Relaxed point defects in ZnV2O6 (Pbcn)

Each is one defect in a periodic cell, named by the atoms that it adds and removes. Nearby atoms may have rearranged, and its site needn't be the most stable one. Unless it was free, the lattice is the bulk crystal's, which may come from another functional.

Zn in place of one V atom (O96V31Zn17, charge -2, atomic moments summing to 0.8 μB), loosely relaxed in r2SCAN:
144
Lattice="0 5.5892 -9.5559 0 5.5892 9.5559 13.5147 0 0" pbc="T T T"
O 3.395 4.866 -7.594
O 12.32 4.878 -7.641
O 8.082 5.014 -7.431
O 5.455 6.131 -6.92
O 0.983 6.162 -6.781
O 10.096 6.336 -6.723
Zn 0.014 4.542 -5.986
V 8.95 4.564 -5.961
Zn 6.72 7.342 -5.968
Zn 2.314 7.385 -6.012
V 4.587 4.605 -5.899
V 11.3 7.383 -5.949
O 12.413 6.324 -5.263
O 3.347 3.513 -5.216
O 7.9 3.473 -5.244
O 3.581 6.196 -5.124
O 12.201 3.364 -5.047
O 8.093 6.15 -5.045
O 5.54 4.965 -4.479
O 1.299 7.91 -4.406
O 10.101 4.839 -4.335
O 1.152 4.925 -4.313
O 10.187 7.637 -4.338
O 5.661 7.688 -4.288
V 2.218 3.826 -3.617
V 11.333 3.821 -3.574
Zn 0.048 6.648 -3.59
V 4.508 6.611 -3.645
V 8.956 6.6 -3.564
Zn 6.793 3.786 -3.537
O 12.401 4.91 -2.871
O 7.896 7.681 -2.852
O 3.329 2.033 -2.844
O 7.904 2.09 -2.847
O 3.445 4.812 -2.828
O 3.359 7.631 -2.787
O 12.196 2.24 -2.654
O 12.185 7.83 -2.655
O 8.108 5.024 -2.65
O 1.32 3.356 -2.16
O 5.423 6.083 -2.125
O 1.33 8.983 -2.068
O 5.661 3.427 -1.897
O 10.203 3.541 -1.937
O 1.133 6.296 -1.91
O 10.095 6.334 -1.947
O 5.631 9.043 -1.915
O 10.169 9.126 -1.944
V 4.509 10.129 -1.278
Zn 6.747 1.727 -1.192
V 2.217 1.783 -1.229
V 11.302 1.786 -1.188
Zn 0.034 4.555 -1.204
V 4.597 4.552 -1.228
V 8.976 4.57 -1.168
Zn 6.687 7.308 -1.221
V 2.212 7.374 -1.191
V 11.32 7.367 -1.183
V 8.932 10.143 -1.173
Zn 0.009 10.162 -1.166
O 12.377 0.714 -0.457
O 3.423 0.756 -0.474
O 7.911 3.491 -0.462
O 3.337 3.556 -0.487
O 12.386 6.284 -0.476
O 7.866 9.066 -0.465
O 3.415 6.338 -0.423
O 3.323 9.122 -0.418
O 8.084 0.553 -0.265
O 12.19 3.377 -0.26
O 8.071 6.157 -0.275
O 12.179 8.947 -0.274
O 1.319 2.273 0.228
O 5.4 10.627 0.218
O 5.446 5.031 0.261
O 1.315 7.832 0.271
O 10.177 2.05 0.44
O 1.134 4.929 0.442
O 10.082 4.854 0.448
O 10.179 7.631 0.441
O 10.062 10.425 0.44
O 5.683 2.111 0.468
O 5.622 7.684 0.471
O 1.119 10.502 0.498
V 4.578 1.028 1.158
V 8.963 1.013 1.209
Zn 13.51 1.107 1.167
V 2.18 3.821 1.185
Zn 6.729 3.821 1.196
V 11.325 3.83 1.212
Zn 0.03 6.622 1.189
V 4.55 6.599 1.183
V 8.939 6.606 1.197
V 2.217 9.42 1.193
Zn 6.682 9.448 1.179
V 11.287 9.384 1.197
O 3.373 2.07 1.805
O 7.9 2.089 1.93
O 3.44 4.852 1.941
O 12.379 4.924 1.917
O 3.333 7.643 1.95
O 7.88 7.687 1.913
O 12.16 2.269 2.122
O 8.075 5.025 2.121
O 12.187 7.81 2.118
O 1.273 3.41 2.588
O 5.444 6.156 2.644
O 1.322 8.918 2.648
O 10.181 3.553 2.841
O 10.08 6.336 2.835
O 10.175 9.111 2.841
O 5.637 3.475 2.871
O 1.128 6.277 2.867
O 5.63 9.101 2.856
Zn 0.009 4.563 3.594
V 4.545 4.569 3.565
V 8.948 4.579 3.598
V 2.21 7.363 3.567
Zn 6.722 7.378 3.576
V 11.307 7.366 3.585
O 7.892 3.494 4.312
O 3.431 6.335 4.326
O 12.373 6.292 4.314
O 3.355 3.616 4.371
O 12.175 3.383 4.518
O 8.079 6.166 4.506
O 5.46 5.051 5.026
O 1.324 7.835 5.029
O 10.075 4.853 5.235
O 10.188 7.64 5.227
O 1.092 4.949 5.269
O 5.633 7.675 5.26
V 2.084 3.741 5.922
Zn 6.72 3.821 5.968
V 11.31 3.82 5.999
Zn 0.021 6.637 5.975
V 4.558 6.575 5.961
V 8.963 6.598 5.973
O 3.442 4.823 6.736
O 12.368 4.901 6.719
O 8.073 5.023 6.904
O 5.448 6.129 7.421
O 10.097 6.338 7.611
O 1.114 6.29 7.651

V in place of one O atom (O95V33Zn16, charge +1, atomic moments summing to 3.9 μB), loosely relaxed in r2SCAN:
144
Lattice="0 5.5892 -9.5559 0 5.5892 9.5559 13.5147 0 0" pbc="T T T"
V 2.18 6.091 -8.469
O 3.456 4.877 -7.651
O 12.42 4.928 -7.635
O 8.087 5.052 -7.429
O 5.435 6.225 -6.853
O 1.361 6.392 -6.88
O 10.098 6.358 -6.715
Zn 0.014 4.495 -5.996
V 8.951 4.579 -5.958
Zn 6.774 7.406 -5.963
V 4.534 4.62 -5.942
V 11.275 7.366 -5.876
V 2.176 7.603 -5.704
O 7.875 3.497 -5.262
O 12.407 6.266 -5.295
O 3.326 3.547 -5.198
O 3.443 6.338 -5.191
O 12.178 3.357 -5.035
O 8.083 6.167 -5.043
O 5.435 5.044 -4.491
O 1.121 4.914 -4.356
O 1.143 7.795 -4.378
O 10.074 4.846 -4.335
O 10.189 7.642 -4.329
O 5.63 7.719 -4.306
V 2.201 3.843 -3.642
Zn 6.758 3.836 -3.591
V 11.29 3.808 -3.582
V 4.542 6.641 -3.638
V 8.934 6.601 -3.556
Zn 13.38 6.544 -3.53
O 3.365 2.062 -2.885
O 7.895 2.131 -2.871
O 12.356 4.903 -2.863
O 7.886 7.703 -2.867
O 3.39 4.845 -2.825
O 3.297 7.655 -2.849
O 8.075 5.045 -2.657
O 12.18 2.26 -2.643
O 12.166 7.852 -2.633
O 1.294 3.369 -2.144
O 5.401 6.141 -2.137
O 1.351 8.948 -2.026
O 5.659 9.018 -1.968
O 5.607 3.504 -1.936
O 10.184 3.551 -1.931
O 1.098 6.23 -1.933
O 10.069 6.351 -1.942
O 10.186 9.153 -1.935
V 2.22 1.863 -1.397
V 2.163 7.334 -1.269
V 4.559 10.105 -1.306
Zn 6.8 1.781 -1.229
V 11.29 1.797 -1.186
Zn 13.455 4.542 -1.211
V 4.55 4.596 -1.238
V 8.963 4.593 -1.179
Zn 6.737 7.346 -1.215
V 11.286 7.384 -1.168
Zn 13.509 10.145 -1.204
V 8.955 10.177 -1.167
O 12.376 0.697 -0.492
O 7.897 3.511 -0.479
O 3.422 6.334 -0.462
O 12.352 6.29 -0.476
O 3.427 9.103 -0.462
O 7.909 9.069 -0.481
O 3.289 3.548 -0.419
O 8.109 0.578 -0.261
O 3.462 0.735 -0.302
O 8.066 6.172 -0.264
O 12.196 3.356 -0.216
O 12.19 8.954 -0.244
O 5.429 5.023 0.244
O 5.586 10.544 0.212
O 1.316 7.745 0.254
O 1.451 2.124 0.433
O 5.709 2.164 0.42
O 10.07 4.877 0.447
O 1.163 10.428 0.441
O 10.199 2.064 0.456
O 1.044 4.948 0.452
O 5.639 7.678 0.47
O 10.17 7.658 0.455
O 10.103 10.442 0.457
V 4.918 0.814 1.045
V 2.161 3.915 1.107
V 4.582 6.568 1.143
V 8.97 1.037 1.217
Zn 13.169 1.125 1.24
Zn 6.762 3.836 1.192
V 11.292 3.864 1.237
V 8.944 6.621 1.204
Zn 13.454 6.64 1.21
V 2.341 9.066 1.203
Zn 6.821 9.349 1.224
V 11.323 9.42 1.222
O 7.909 2.125 1.92
O 3.428 4.836 1.902
O 12.367 4.949 1.936
O 7.871 7.705 1.929
O 3.338 7.577 1.976
O 8.062 5.055 2.127
O 12.178 7.854 2.141
O 12.144 2.359 2.21
O 1.423 3.36 2.631
O 5.447 6.136 2.629
O 1.344 8.894 2.716
O 5.614 3.495 2.846
O 10.156 3.585 2.836
O 10.071 6.354 2.836
O 10.185 9.152 2.836
O 1.106 6.248 2.877
O 5.594 9.143 2.861
V 4.557 4.608 3.547
V 8.941 4.598 3.602
Zn 13.502 4.552 3.587
V 2.157 7.339 3.603
Zn 6.743 7.354 3.577
V 11.294 7.369 3.609
O 3.32 3.47 4.294
O 7.877 3.503 4.31
O 3.432 6.31 4.334
O 12.368 6.289 4.311
O 12.175 3.372 4.539
O 8.07 6.169 4.518
O 5.428 5.035 5.062
O 1.311 7.801 5.077
O 10.072 4.865 5.232
O 5.658 7.704 5.234
O 10.181 7.655 5.224
O 1.113 4.854 5.254
V 4.61 6.588 5.933
V 2.205 3.805 5.985
V 11.3 3.845 6.005
Zn 6.776 3.856 5.968
V 8.95 6.617 5.982
Zn 13.486 6.615 5.983
O 12.377 4.927 6.701
O 3.456 4.864 6.768
O 8.084 5.055 6.914
O 5.457 6.154 7.436
O 1.112 6.299 7.638
O 10.085 6.363 7.609

V in place of one O atom (O95V33Zn16, charge +3, atomic moments summing to 3.8 μB), loosely relaxed in r2SCAN:
144
Lattice="0 5.5892 -9.5559 0 5.5892 9.5559 13.5147 0 0" pbc="T T T"
V 2.105 6.006 -8.452
O 12.428 4.955 -7.654
O 3.468 5 -7.6
O 8.095 5.053 -7.422
O 5.45 6.26 -6.878
O 1.338 6.401 -6.799
O 10.102 6.357 -6.722
Zn 0.014 4.493 -6.031
V 4.52 4.625 -5.98
V 8.956 4.57 -5.95
Zn 6.822 7.391 -5.959
V 11.271 7.364 -5.876
V 2.14 7.567 -5.705
O 7.865 3.492 -5.267
O 12.401 6.265 -5.294
O 3.325 3.588 -5.2
O 3.42 6.446 -5.195
O 12.189 3.362 -5.046
O 8.091 6.153 -5.041
O 5.405 5.088 -4.501
O 1.112 4.922 -4.372
O 1.147 7.783 -4.385
O 10.074 4.843 -4.339
O 10.195 7.641 -4.329
O 5.634 7.716 -4.3
V 11.298 3.803 -3.599
V 2.184 3.877 -3.632
Zn 6.76 3.863 -3.61
V 4.58 6.636 -3.606
V 8.95 6.595 -3.555
Zn 13.329 6.541 -3.533
O 3.37 2.115 -2.859
O 7.884 2.135 -2.899
O 12.352 4.903 -2.867
O 7.9 7.703 -2.875
O 3.388 4.878 -2.827
O 3.304 7.685 -2.81
O 12.182 2.265 -2.655
O 8.074 5.045 -2.658
O 12.172 7.864 -2.626
O 1.282 3.4 -2.136
O 5.412 6.156 -2.11
O 1.325 8.96 -2.052
O 1.105 6.228 -1.957
O 5.701 8.995 -1.979
O 5.595 3.514 -1.947
O 10.189 3.541 -1.934
O 10.075 6.345 -1.948
O 10.193 9.157 -1.936
V 2.196 1.924 -1.351
V 4.671 10.144 -1.385
Zn 6.828 1.76 -1.265
V 2.188 7.292 -1.285
V 11.273 1.801 -1.211
Zn 13.411 4.55 -1.2
V 4.546 4.591 -1.235
V 8.964 4.575 -1.186
Zn 6.799 7.336 -1.205
V 11.284 7.38 -1.169
Zn 13.433 10.142 -1.214
V 8.962 10.169 -1.162
O 12.36 0.675 -0.539
O 7.893 3.486 -0.501
O 3.424 6.313 -0.461
O 12.353 6.277 -0.488
O 7.926 9.044 -0.481
O 3.272 3.55 -0.404
O 8.118 0.567 -0.263
O 8.072 6.142 -0.259
O 3.401 9.174 -0.346
O 12.199 3.341 -0.205
O 12.178 8.936 -0.234
O 3.47 0.855 -0.126
O 1.296 7.715 0.228
O 5.422 4.986 0.259
O 5.692 10.526 0.251
O 5.751 2.091 0.418
O 10.204 2.054 0.448
O 10.066 4.865 0.445
O 1.13 10.377 0.423
O 1.406 2.094 0.472
O 1.043 4.944 0.47
O 5.648 7.639 0.472
O 10.165 7.643 0.453
O 10.105 10.438 0.455
V 4.989 0.715 1.002
V 2.153 3.902 1.113
V 4.605 6.526 1.146
V 2.391 8.969 1.102
V 8.981 1.034 1.215
Zn 13.101 1.185 1.164
Zn 6.798 3.805 1.181
V 11.293 3.866 1.243
V 8.962 6.599 1.202
Zn 13.43 6.638 1.203
V 11.325 9.429 1.234
Zn 6.897 9.297 1.257
O 7.911 2.126 1.911
O 3.396 4.831 1.92
O 12.37 4.959 1.935
O 3.365 7.592 1.95
O 7.876 7.67 1.943
O 8.051 5.034 2.129
O 12.185 7.863 2.141
O 12.144 2.377 2.225
O 1.435 3.347 2.666
O 5.426 6.108 2.659
O 1.39 8.927 2.655
O 5.548 3.473 2.832
O 10.154 3.58 2.832
O 10.079 6.337 2.831
O 10.189 9.146 2.832
O 1.114 6.271 2.888
O 5.587 9.139 2.864
V 4.556 4.589 3.575
V 8.937 4.585 3.593
Zn 13.482 4.56 3.593
Zn 6.76 7.342 3.586
V 2.14 7.383 3.592
V 11.291 7.361 3.605
O 7.868 3.483 4.292
O 3.427 6.339 4.348
O 12.376 6.292 4.309
O 3.254 3.482 4.357
O 12.182 3.37 4.544
O 8.062 6.148 4.517
O 5.414 4.987 5.04
O 1.31 7.828 5.067
O 10.064 4.859 5.226
O 5.639 7.701 5.226
O 10.179 7.656 5.208
O 1.121 4.869 5.28
V 4.526 6.654 5.905
Zn 6.84 3.853 5.958
V 11.296 3.851 5.997
V 8.949 6.619 5.969
Zn 13.484 6.628 5.991
V 2.202 3.859 6.062
O 3.42 4.91 6.729
O 12.379 4.94 6.678
O 8.083 5.061 6.924
O 5.421 6.153 7.423
O 10.078 6.368 7.589
O 1.15 6.316 7.659

V in place of one O atom (O95V33Zn16, charge +5, atomic moments summing to 1.9 μB), loosely relaxed in r2SCAN:
144
Lattice="0 5.5892 -9.5559 0 5.5892 9.5559 13.5147 0 0" pbc="T T T"
V 2.111 6.08 -8.482
O 12.428 4.949 -7.658
O 3.416 4.992 -7.682
O 8.092 5.062 -7.411
O 5.421 6.258 -6.904
O 1.36 6.419 -6.885
O 10.108 6.364 -6.719
V 4.54 4.634 -5.973
Zn 13.403 4.554 -5.961
Zn 6.835 7.38 -5.962
V 8.955 4.563 -5.942
V 11.262 7.377 -5.868
V 2.182 7.606 -5.7
O 7.854 3.479 -5.278
O 12.412 6.279 -5.289
O 3.391 6.419 -5.256
O 3.3 3.577 -5.243
O 12.173 3.336 -5.024
O 8.087 6.143 -5.033
O 5.406 5.047 -4.511
O 1.116 4.931 -4.367
O 1.167 7.787 -4.393
O 10.071 4.839 -4.338
O 10.188 7.648 -4.326
O 5.605 7.679 -4.313
V 2.184 3.87 -3.653
Zn 6.8 3.838 -3.594
V 11.284 3.808 -3.572
V 4.568 6.609 -3.583
V 8.945 6.6 -3.55
Zn 13.314 6.555 -3.524
O 3.379 2.089 -2.863
O 7.887 2.135 -2.906
O 12.359 4.906 -2.87
O 7.878 7.705 -2.881
O 3.399 4.866 -2.838
O 3.29 7.666 -2.829
O 12.182 2.272 -2.642
O 8.075 5.05 -2.648
O 12.173 7.878 -2.618
O 1.303 3.393 -2.129
O 5.417 6.159 -2.111
O 1.331 8.981 -2.051
O 5.642 8.978 -1.989
O 5.598 3.513 -1.937
O 10.19 3.54 -1.933
O 1.106 6.247 -1.941
O 10.072 6.346 -1.949
O 10.191 9.159 -1.937
V 2.207 1.913 -1.385
V 4.587 10.078 -1.361
Zn 6.892 1.759 -1.26
V 2.196 7.3 -1.276
V 11.274 1.795 -1.201
Zn 13.405 4.544 -1.201
V 4.543 4.582 -1.233
V 8.965 4.577 -1.178
Zn 6.826 7.327 -1.2
V 11.282 7.376 -1.163
Zn 13.389 10.146 -1.214
V 8.956 10.163 -1.164
O 12.376 0.676 -0.538
O 7.893 3.48 -0.502
O 3.423 6.319 -0.454
O 12.363 6.279 -0.492
O 7.906 9.035 -0.497
O 3.284 3.544 -0.389
O 3.436 9.182 -0.437
O 8.124 0.553 -0.251
O 8.075 6.132 -0.25
O 12.209 3.332 -0.196
O 12.183 8.931 -0.227
O 3.473 0.858 -0.145
O 1.332 7.762 0.244
O 5.68 10.512 0.207
O 5.417 5.003 0.269
O 5.765 2.076 0.406
O 10.071 4.866 0.443
O 1.16 10.444 0.391
O 1.409 2.102 0.456
O 10.211 2.053 0.454
O 1.059 4.959 0.467
O 10.169 7.641 0.451
O 5.638 7.651 0.475
O 10.1 10.43 0.458
V 4.999 0.717 0.976
V 2.166 3.927 1.112
V 4.607 6.536 1.138
V 8.985 1.037 1.223
Zn 13.048 1.165 1.193
Zn 6.822 3.821 1.176
V 11.298 3.874 1.243
V 8.969 6.597 1.212
Zn 13.429 6.642 1.199
V 11.316 9.424 1.235
V 2.28 9.013 1.263
Zn 6.945 9.305 1.251
O 7.904 2.127 1.907
O 3.401 4.844 1.945
O 12.382 4.971 1.921
O 7.873 7.673 1.936
O 3.348 7.637 1.963
O 8.054 5.042 2.135
O 12.187 7.865 2.147
O 12.154 2.399 2.244
O 1.291 8.986 2.645
O 1.44 3.336 2.653
O 5.418 6.126 2.669
O 5.559 3.476 2.821
O 10.159 3.58 2.836
O 10.08 6.336 2.828
O 10.187 9.146 2.834
O 5.571 9.158 2.834
O 1.143 6.301 2.887
V 4.588 4.603 3.553
V 8.936 4.576 3.601
Zn 13.458 4.562 3.576
V 2.214 7.334 3.639
Zn 6.795 7.341 3.586
V 11.297 7.354 3.605
O 3.268 3.467 4.347
O 7.858 3.467 4.285
O 12.392 6.279 4.295
O 3.424 6.294 4.371
O 8.063 6.132 4.522
O 12.185 3.373 4.556
O 5.41 4.974 5.049
O 1.326 7.831 5.07
O 10.058 4.858 5.229
O 10.18 7.639 5.208
O 5.639 7.67 5.23
O 1.14 4.86 5.271
Zn 6.855 3.838 5.961
V 11.297 3.859 6.006
V 4.583 6.61 5.958
V 8.96 6.61 5.968
Zn 13.45 6.645 5.973
V 2.183 3.834 6.052
O 12.386 4.958 6.67
O 3.445 4.879 6.766
O 8.071 5.061 6.931
O 5.422 6.135 7.47
O 1.166 6.326 7.623
O 10.079 6.362 7.595

V in place of one O atom (O95V33Zn16, charge +7), relaxed in r2SCAN:
144
Lattice="0 5.5892 -9.5559 0 5.5892 9.5559 13.5147 0 0" pbc="T T T"
Zn 0.296 6.083 -8.314
O 12.414 4.878 -7.673
O 3.374 4.813 -7.619
O 8.096 5.092 -7.454
O 5.384 6.193 -6.935
O 10.155 6.402 -6.742
O 1.19 6.174 -6.598
V 4.504 4.546 -5.981
V 8.962 4.568 -5.954
V 2.233 7.33 -5.967
Zn 6.731 7.35 -5.975
Zn 0.038 4.478 -5.927
V 11.301 7.331 -5.839
O 7.876 3.493 -5.293
O 3.317 3.501 -5.205
O 12.393 6.232 -5.234
O 3.462 6.316 -5.236
O 12.183 3.328 -5.082
O 8.112 6.184 -5.085
O 5.422 5.022 -4.538
O 1.345 7.808 -4.534
O 10.068 4.866 -4.374
O 10.205 7.66 -4.351
O 1.124 4.848 -4.263
O 5.644 7.721 -4.317
V 11.288 3.82 -3.661
V 4.578 6.616 -3.659
V 2.212 3.772 -3.589
Zn 6.711 3.796 -3.646
Zn 0.025 6.631 -3.59
V 8.942 6.63 -3.588
O 7.878 2.143 -2.887
O 12.339 4.873 -2.909
O 3.381 7.567 -2.858
O 7.888 7.712 -2.881
O 3.254 1.972 -2.844
O 3.419 4.784 -2.814
O 7.994 5.047 -2.715
O 12.188 7.806 -2.655
O 12.174 2.225 -2.581
O 1.401 8.809 -2.174
O 1.309 3.268 -2.098
O 5.49 6.125 -2.141
O 10.11 3.575 -1.983
O 10.039 6.315 -1.972
O 10.156 9.129 -1.98
O 5.627 3.478 -1.931
O 1.131 6.186 -1.944
O 5.65 9.071 -1.922
V 2.184 1.686 -1.395
V 10.96 2.224 -1.346
Zn 0.012 4.59 -1.317
V 4.672 4.696 -1.303
Zn 0.048 9.873 -1.309
V 4.502 10.101 -1.269
Zn 6.726 1.783 -1.235
V 8.722 4.812 -1.173
V 2.19 7.271 -1.223
V 11.317 7.333 -1.21
Zn 6.738 7.456 -1.202
V 8.995 10.185 -1.191
O 7.851 3.558 -0.496
O 12.359 6.232 -0.493
O 3.461 6.278 -0.45
O 3.382 9.054 -0.458
O 7.892 9.156 -0.465
O 3.305 0.773 -0.432
O 3.31 3.496 -0.422
O 8.081 0.654 -0.262
O 8.005 6.2 -0.269
O 12.147 8.912 -0.287
O 12.233 3.268 -0.241
O 1.327 7.674 0.234
O 5.384 10.668 0.241
O 1.03 2.049 0.279
O 5.431 5.011 0.252
O 1.147 10.233 0.334
O 10.026 4.901 0.412
O 10.135 7.649 0.426
O 10.13 10.495 0.407
O 5.604 2.115 0.457
O 10.25 2.135 0.465
O 1.038 4.586 0.508
O 5.642 7.721 0.474
V 4.609 0.952 1.11
V 2.591 3.705 1.117
V 4.572 6.632 1.146
V 8.874 0.992 1.234
V 13.502 3.159 1.203
Zn 6.722 3.828 1.204
Zn 13.484 6.55 1.186
V 2.261 9.257 1.208
V 11.292 9.414 1.181
Zn 6.73 9.48 1.179
V 10.915 3.771 1.271
V 8.965 6.694 1.279
O 12.4 4.671 1.82
O 3.229 2.124 1.899
O 7.875 2.139 1.915
O 3.434 4.887 1.938
O 3.306 7.626 1.916
O 7.868 7.766 1.916
O 12.338 2.17 2.111
O 8.048 5.05 2.119
O 12.158 7.782 2.097
O 1.182 3.287 2.588
O 5.418 6.145 2.637
O 1.309 8.866 2.642
O 10.146 3.552 2.806
O 1.1 6.199 2.846
O 10.048 6.344 2.798
O 5.605 9.108 2.829
O 10.176 9.157 2.794
O 5.605 3.51 2.864
Zn 6.686 7.402 3.534
V 4.582 4.601 3.617
V 2.152 7.297 3.577
V 11.322 7.363 3.574
Zn 13.501 4.622 3.682
V 8.823 4.702 3.651
O 3.308 3.534 4.301
O 7.854 3.523 4.301
O 3.427 6.29 4.323
O 12.353 6.262 4.299
O 12.178 3.354 4.499
O 8.029 6.187 4.496
O 1.286 7.761 5.028
O 5.461 5.023 5.073
O 10.072 4.87 5.201
O 5.607 7.686 5.239
O 10.174 7.652 5.221
O 1.122 4.886 5.308
V 2.224 3.786 5.907
V 4.582 6.563 5.928
Zn 6.794 3.842 6.011
V 11.276 3.841 5.973
V 8.938 6.636 5.986
Zn 13.451 6.597 6.005
O 3.437 4.808 6.736
O 12.338 4.894 6.757
O 8.102 5.09 6.901
O 5.387 6.169 7.433
O 1.028 6.17 7.665
O 10.068 6.415 7.673

V in place of one O atom (O95V33Zn16, charge -1, atomic moments summing to 1.9 μB), loosely relaxed in r2SCAN:
144
Lattice="0 5.5892 -9.5559 0 5.5892 9.5559 13.5147 0 0" pbc="T T T"
O 12.331 4.907 -7.696
O 3.418 4.96 -7.507
O 8.082 4.996 -7.447
O 5.525 6.137 -6.851
O 10.082 6.314 -6.766
V 8.954 4.569 -5.969
V 4.859 4.683 -6.031
Zn 6.784 7.364 -5.955
V 11.278 7.388 -5.981
Zn 13.133 4.517 -5.931
V 2.237 5.044 -5.827
O 12.569 6.342 -5.379
O 3.41 3.636 -5.261
O 7.925 3.459 -5.247
O 8.101 6.119 -5.06
O 3.438 6.332 -5.133
O 12.115 3.236 -4.993
O 5.558 5.009 -4.476
O 1.363 7.871 -4.475
O 1.104 4.914 -4.377
O 10.101 4.818 -4.348
O 10.223 7.577 -4.311
O 5.622 7.679 -4.292
Zn 0.033 6.611 -3.652
V 4.521 6.616 -3.579
V 8.957 6.584 -3.56
V 2.363 3.675 -3.497
Zn 6.816 3.79 -3.537
V 11.26 3.798 -3.507
O 7.872 2.064 -2.863
O 12.366 4.89 -2.888
O 7.885 7.675 -2.873
O 3.291 2.061 -2.823
O 3.474 4.862 -2.815
O 3.342 7.66 -2.758
O 12.156 2.2 -2.668
O 12.207 7.804 -2.667
O 8.115 5.012 -2.642
O 5.433 6.141 -2.088
O 1.291 8.973 -2.09
O 1.304 3.34 -2.046
O 10.177 3.5 -1.958
O 10.169 9.105 -1.955
O 5.659 3.47 -1.885
O 1.133 6.302 -1.933
O 10.097 6.319 -1.941
O 5.62 9.086 -1.939
Zn 6.765 1.737 -1.175
V 11.249 1.744 -1.215
V 2.14 1.778 -1.235
V 4.621 4.587 -1.187
Zn 13.51 4.565 -1.239
Zn 6.756 7.331 -1.206
V 11.33 7.344 -1.204
V 2.198 7.369 -1.204
V 8.932 10.119 -1.214
Zn 13.465 10.14 -1.185
V 4.54 10.164 -1.248
V 8.958 4.563 -1.135
O 12.314 0.641 -0.532
O 3.397 0.757 -0.473
O 7.889 3.458 -0.475
O 12.393 6.253 -0.499
O 7.874 9.018 -0.499
O 3.315 9.155 -0.468
O 3.366 3.565 -0.432
O 3.397 6.343 -0.393
O 8.067 0.509 -0.271
O 12.186 3.341 -0.303
O 8.083 6.117 -0.276
O 12.174 8.911 -0.27
O 5.434 10.598 0.245
O 1.311 2.223 0.298
O 5.464 5.048 0.286
O 1.288 7.867 0.267
O 10.153 2.013 0.394
O 10.08 4.805 0.426
O 1.09 4.936 0.449
O 10.196 7.602 0.444
O 10.056 10.384 0.416
O 5.65 2.096 0.481
O 5.601 7.691 0.452
O 1.05 10.582 0.532
V 4.548 0.959 1.068
Zn 13.412 1.051 1.088
V 2.183 3.823 1.057
V 2.167 9.425 1.071
Zn 6.779 9.399 1.137
V 8.956 0.991 1.203
Zn 6.75 3.787 1.192
V 11.37 3.771 1.191
V 8.978 6.567 1.201
Zn 13.503 6.63 1.168
V 4.503 6.651 1.185
V 11.265 9.372 1.189
O 7.894 2.086 1.902
O 12.381 4.912 1.886
O 3.307 7.718 1.944
O 7.911 7.655 1.894
O 3.3 2.042 2.03
O 12.194 2.236 2.028
O 3.44 4.883 1.991
O 8.084 4.986 2.113
O 12.183 7.809 2.143
O 1.232 3.379 2.674
O 5.442 6.205 2.658
O 10.202 3.507 2.829
O 10.076 6.289 2.823
O 1.114 6.357 2.843
O 5.751 9.03 2.826
O 10.185 9.108 2.818
O 1.314 9.17 2.814
O 5.647 3.511 2.872
V 4.585 4.677 3.449
V 2.392 2.313 3.553
V 8.962 4.529 3.582
Zn 13.49 4.605 3.581
V 11.299 7.32 3.599
V 2.185 7.416 3.579
Zn 6.791 7.358 3.581
O 7.888 3.445 4.298
O 12.373 6.23 4.301
O 3.409 6.405 4.333
O 3.404 3.588 4.406
O 12.191 3.362 4.495
O 8.045 6.102 4.494
O 5.428 5.106 5.048
O 1.316 7.847 5.05
O 10.061 4.803 5.206
O 10.137 7.571 5.204
O 1.118 4.933 5.261
O 5.63 7.725 5.268
Zn 6.701 3.817 5.924
V 4.604 6.577 5.931
V 2.145 3.821 5.995
V 11.311 3.775 5.959
V 8.924 6.558 5.963
Zn 13.502 6.631 5.965
O 3.41 4.863 6.739
O 12.357 4.871 6.678
O 8.043 4.985 6.882
O 5.421 6.175 7.439
O 10.046 6.289 7.583
O 1.07 6.26 7.652
